Relaxed structures: Cu6Sn5 with Pd on 5 of 12 Cu sites

The cell and atoms relaxed within their starting symmetry. The learned potential PET-MAD chose the sites of any additives.

The crystal (Cu7Pd5Sn10), relaxed in r2SCAN:
22
Lattice="6.7813 0.1054 0.0756 2.7595 6.1638 0.0855 1.4139 0.9451 9.7333" pbc="T T T"
Cu 6.781 0.109 0.092
Sn 5.158 4.834 0.371
Pd 1.999 1.359 1.067
Sn 8.362 4.132 1.566
Cu 4.065 2.861 2.027
Sn 6.34 1.534 2.518
Cu 3.775 5.382 2.516
Cu 6 4.152 2.979
Sn 3.143 0.694 3.455
Pd 8.196 5.43 3.972
Sn 3.715 3.869 4.628
Cu 10.229 6.721 4.998
Sn 7.165 3.28 5.224
Pd 2.676 1.723 5.895
Sn 7.817 6.537 6.423
Pd 4.944 3.102 6.89
Cu 7.225 1.821 7.427
Sn 4.647 5.698 7.435
Cu 6.984 4.385 7.871
Sn 2.605 3.08 8.326
Pd 8.959 5.873 8.846
Sn 5.788 2.415 9.522
